Relaxed crystal structures

CaPdBi2 (P4/nmm), relaxed in r2SCAN+rVV10:
{"group": "P4/nmm", "origin": 2, "cell": {"a": 4.643, "c": 9.552}, "sites": [["Ca", "2c", 0.25, 0.25, 0.2349], ["Pd", "2a", 0.75, 0.25, 0], ["Bi", "2b", 0.75, 0.25, 0.5], ["Bi", "2c", 0.25, 0.25, 0.8397]]}

MgPdBi2 (P4/nmm), relaxed in r2SCAN+rVV10:
{"group": "P4/nmm", "origin": 2, "cell": {"a": 4.617, "c": 8.847}, "sites": [["Mg", "2c", 0.25, 0.25, 0.1808], ["Pd", "2a", 0.75, 0.25, 0], ["Bi", "2b", 0.75, 0.25, 0.5], ["Bi", "2c", 0.25, 0.25, 0.8044]]}

La2CuBi4 (P-4m2), relaxed in r2SCAN+rVV10:
{"group": "P-4m2", "cell": {"a": 4.575, "c": 9.894}, "sites": [["La", "2g", 0, 0.5, 0.2304], ["Cu", "1a", 0, 0, 0], ["Bi", "1c", 0.5, 0.5, 0.5], ["Bi", "1d", 0, 0, 0.5], ["Bi", "2g", 0, 0.5, 0.8606]]}

Pr2CuBi4 (P-4m2), relaxed in r2SCAN+rVV10:
{"group": "P-4m2", "cell": {"a": 4.542, "c": 9.79}, "sites": [["Pr", "2g", 0, 0.5, 0.2314], ["Cu", "1a", 0, 0, 0], ["Bi", "1c", 0.5, 0.5, 0.5], ["Bi", "1d", 0, 0, 0.5], ["Bi", "2g", 0, 0.5, 0.8591]]}

CaAuBi (F-43m), relaxed in PBEsol:
{"group": "F-43m", "cell": {"a": 6.845}, "sites": [["Ca", "4a", 0, 0, 0], ["Au", "4c", 0.25, 0.25, 0.25], ["Bi", "4b", 0.5, 0.5, 0.5]]}

CaAuBi (P63mc), relaxed in r2SCAN+rVV10:
{"group": "P6_3mc", "cell": {"a": 4.784, "c": 7.785}, "sites": [["Ca", "2a", 0, 0, 0], ["Au", "2b", "1/3", "2/3", 0.3258], ["Bi", "2b", "1/3", "2/3", 0.7213]]}
